Relaxed surfaces of AgCdGaTe3 (Cc)

Miller indices refer to the conventional cell with roughly a = 7.8 Å, b = 13.4 Å, c = 7.8 Å, beta = 109.5°. A slab's termination, or an adsorbate's site, needn't be the most stable one. Unless it was free, the lattice is the bulk crystal's, which may come from another functional.

A (101) slab (10 Ag, 10 Cd, 10 Ga and 30 Te atoms), relaxed in r2SCAN+rVV10 with the first 12 atoms held:
60
Lattice="12.5413 0 0 0 13.4918 0 0 0 23.6052" pbc="T T F"
Te 10.938 1.044 11.683
Te 4.668 5.702 11.683
Ga 6.254 7.835 11.727
Ga 12.525 12.403 11.727
Ag 0.028 3.283 11.796
Ag 6.299 3.463 11.796
Te 4.74 9.929 11.806
Te 11.011 10.308 11.806
Te 4.737 1.161 11.922
Te 11.008 5.585 11.922
Cd 12.512 7.967 11.856
Cd 6.242 12.27 11.856
Te 11.016 9.877 6.929
Te 4.745 10.361 6.929
Te 4.598 1.006 7.072
Te 10.868 5.74 7.072
Te 10.726 1.08 7.247
Te 4.455 5.666 7.247
Ag 5.744 3.334 7.92
Ag 12.015 3.411 7.92
Ga 12.121 7.783 7.875
Ga 5.851 12.455 7.875
Cd 5.759 8 7.955
Cd 12.03 12.238 7.955
Ga 9.388 1.136 9.449
Ga 3.118 5.61 9.449
Ag 3.414 10.103 9.356
Ag 9.684 10.135 9.356
Cd 3.225 1.211 9.535
Cd 9.496 5.535 9.535
Te 1.618 7.875 9.505
Te 7.888 12.363 9.505
Te 7.9 3.247 9.559
Te 1.63 3.498 9.559
Te 7.909 7.928 9.691
Te 1.638 12.309 9.691
Te 7.864 7.835 13.862
Te 1.593 12.403 13.862
Ga 3.086 1.139 13.971
Ga 9.357 5.607 13.971
Te 1.615 3.257 14.052
Te 7.885 3.489 14.052
Te 1.647 7.949 14.139
Te 7.918 12.288 14.139
Ag 9.646 10.032 14.249
Ag 3.376 10.206 14.249
Cd 9.534 1.236 14.259
Cd 3.263 5.51 14.259
Ga 12.073 7.897 15.591
Ga 5.802 12.34 15.591
Ag 11.992 3.28 15.701
Ag 5.721 3.466 15.701
Cd 5.809 7.872 15.783
Cd 12.08 12.365 15.783
Te 4.5 1.004 16.186
Te 10.771 5.742 16.186
Te 10.787 1.073 16.718
Te 4.516 5.673 16.718
Te 11.012 9.932 16.662
Te 4.741 10.306 16.662

A (010) slab (4 Ag, 4 Cd, 4 Ga and 12 Te atoms), relaxed in r2SCAN+rVV10:
24
Lattice="7.6947 0 0 2.4979 7.3072 0 0 0 25.8032" pbc="T T F"
Te 7.57 2.803 6.892
Te 5.202 6.306 7.015
Ga 5.464 3.899 7.861
Cd 0.392 0.268 7.983
Ag 8.796 3.557 9.246
Te 3.775 2.738 9.392
Ag 6.255 7.254 9.41
Te 8.862 6.313 9.75
Te 7.687 2.566 11.659
Cd 5.015 3.517 11.785
Te 4.905 6.414 11.77
Ga 10.028 7.251 11.868
Ga 6.181 7.251 13.935
Cd 8.863 3.517 14.018
Te 8.752 6.414 14.033
Te 3.84 2.566 14.144
Te 5.015 6.313 16.053
Te 7.622 2.738 16.411
Ag 10.102 7.254 16.393
Ag 4.949 3.557 16.557
Cd 4.239 0.268 17.82
Ga 1.617 3.899 17.942
Te 9.049 6.306 18.788
Te 3.722 2.803 18.911

A (13-3) slab (10 Ag, 10 Cd, 10 Ga and 30 Te atoms), relaxed in r2SCAN+rVV10 with the first 12 atoms held:
60
Lattice="13.4047 0 0 4.4641 12.7005 0 0 0 23.5582" pbc="T T F"
Te 0.559 0.697 11.656
Te 4.974 0.939 11.712
Cd 11.754 2.385 11.724
Te 5.008 7.237 11.676
Ag 11.678 8.698 11.717
Ga 7.182 2.338 11.81
Ag 2.653 2.475 11.806
Te 13.896 7.038 11.823
Te 9.302 7.315 11.844
Ga 7.144 8.739 11.845
Cd 16.123 8.873 11.82
Te 9.349 0.801 11.902
Te 5.027 6.975 6.561
Te 9.275 0.916 6.836
Te 5.021 0.819 7.198
Te 9.537 7.205 7.167
Te 0.584 0.429 7.304
Te 13.817 7.036 7.531
Cd 3.047 8.26 7.846
Ga 7.251 1.911 7.914
Ag 7.035 8.166 7.905
Ag 11.636 1.699 7.951
Ga 11.605 8.301 8.14
Cd 2.658 2.031 8.179
Ag 5.057 6.074 9.123
Ag 14.008 12.444 9.303
Te 11.702 4.022 9.458
Cd 9.382 5.682 9.529
Te 11.904 10.402 9.514
Te 16.095 10.485 9.49
Ga 4.939 11.849 9.547
Cd 9.497 11.827 9.487
Te 7.106 3.886 9.62
Ga 13.882 5.459 9.648
Te 2.797 4.308 9.686
Te 7.103 10.273 9.677
Te 7.256 3.891 13.906
Te 11.558 4.195 13.917
Te 11.701 10.443 13.896
Cd 5.075 5.615 14.019
Te 7.109 10.298 14.003
Te 2.621 4.02 14.075
Ga 13.811 5.533 14.061
Te 16.04 10.518 14.072
Ga 13.858 11.931 14.143
Cd 9.433 12.096 14.087
Ag 4.883 12.181 14.146
Ag 9.244 5.887 14.219
Ag 6.989 1.8 15.624
Cd 11.606 1.995 15.594
Ga 7.226 8.255 15.625
Cd 11.603 8.278 15.602
Ag 16.105 8.252 15.565
Ga 2.549 1.994 15.684
Te 9.343 0.578 16.342
Te 13.868 6.843 16.278
Te 5.069 7.134 16.383
Te 4.632 0.78 16.505
Te 0.501 0.824 16.579
Te 9.28 7.201 16.668

A (33-1) slab (10 Ag, 10 Cd, 10 Ga and 30 Te atoms), relaxed in r2SCAN+rVV10 with the first 12 atoms held:
60
Lattice="7.7728 0 0 0.1269 21.8443 0 0 0 23.5503" pbc="T T F"
Ag 4.914 0.039 11.719
Te 5.015 2.782 11.668
Ga 7.562 18.161 11.744
Te 7.611 20.844 11.714
Cd 2.391 3.695 11.786
Te 2.348 6.517 11.804
Te 7.487 10.158 11.84
Ag 4.822 10.962 11.809
Ga 2.297 14.52 11.779
Te 2.269 17.204 11.793
Cd 7.425 7.337 11.882
Te 4.75 13.706 11.856
Te 2.715 17.354 6.624
Te 2.047 6.475 6.809
Te 5.214 13.492 7.18
Te 5.05 2.949 7.29
Te 7.735 21.115 7.341
Te 7.493 9.972 7.372
Cd 0.513 18.322 7.833
Ga 0.045 7.447 7.946
Ag 2.99 14.993 7.885
Ag 2.67 4.112 8.004
Cd 5.13 0.297 8.143
Ga 5.275 11.167 8.145
Ag 3.334 6.919 9.192
Ag 3.29 17.819 9.251
Ga 6.224 3.58 9.483
Te 6.139 6.287 9.544
Te 3.709 9.764 9.538
Ga 1.134 21.789 9.539
Te 0.94 2.655 9.588
Cd 1.244 11.08 9.626
Te 1.107 13.852 9.557
Cd 6.12 14.691 9.601
Te 6.224 17.518 9.565
Te 3.492 20.731 9.689
Te 0.984 13.625 13.913
Te 6.388 17.317 13.901
Te 0.835 2.852 14.032
Ga 3.573 7.319 14.007
Te 3.51 9.973 14.025
Ga 1.016 10.948 14.006
Te 3.679 20.992 13.971
Te 6.005 6.426 14.104
Ag 5.848 3.669 14.162
Ag 6.004 14.506 14.228
Cd 3.715 18.078 14.215
Cd 0.988 21.816 14.158
Ga 2.63 3.877 15.511
Ga 5.068 0.296 15.634
Ag 0.108 7.691 15.597
Ag 0.175 18.726 15.639
Cd 5.308 11.413 15.675
Cd 2.714 14.923 15.764
Te 2.45 6.361 16.204
Te 7.788 10.303 16.29
Te 4.695 2.718 16.517
Te 7.389 21.265 16.546
Te 2.429 17.535 16.579
Te 5.046 13.88 16.737

A (22-1) slab (8 Ag, 8 Cd, 8 Ga and 24 Te atoms), relaxed in r2SCAN+rVV10 with the first 17 atoms held:
48
Lattice="7.7728 0 0 1.3633 14.7556 0 0 0 27.2598" pbc="T T F"
Te 7.615 10.905 11.606
Cd 4.991 11.826 11.585
Ag 7.514 8.201 12.072
Te 2.311 7.174 12.224
Ga 2.262 4.526 12.66
Te 4.742 3.588 12.854
Ga 4.77 0.933 13.246
Te 7.223 0.14 13.446
Ag 8.658 12.175 13.814
Te 3.551 11.386 13.967
Cd 3.489 8.604 14.436
Te 6.184 7.781 14.482
Te 1.079 4.069 14.913
Cd 6.227 4.989 14.892
Ag 0.978 1.364 15.38
Te 3.548 0.337 15.531
Ga 4.862 12.445 15.968
Te 7.805 10.406 7.171
Te 5.102 2.909 7.772
Te 2.436 6.748 7.88
Ag 5.402 10.613 8.161
Cd 7.763 7.963 8.519
Te 1.309 14.095 8.693
Cd 2.927 4.09 8.814
Ag 5.417 0.73 9.333
Ga 8.649 11.647 9.316
Te 3.344 10.431 9.766
Ga 3.602 7.775 9.942
Ag 5.789 3.865 10.223
Te 5.978 6.77 10.244
Te 0.898 3.494 10.683
Cd 0.787 0.644 11.005
Te 4.925 14.631 11.204
Te 7.345 11.466 16.135
Ga 7.37 8.821 16.565
Te 2.065 8.055 16.786
Te 4.614 4.527 17.212
Ag 1.85 5.346 17.243
Cd 1.467 12.934 17.563
Te 7.248 0.913 17.748
Cd 4.508 1.729 17.835
Ag 3.934 9.504 18.093
Te 3.952 12.203 18.397
Ga 6.399 5.724 18.568
Te 6.269 8.279 18.914
Ga 1.106 2.219 19.21
Te 0.701 4.732 19.709
Te 3.204 1.38 20.239
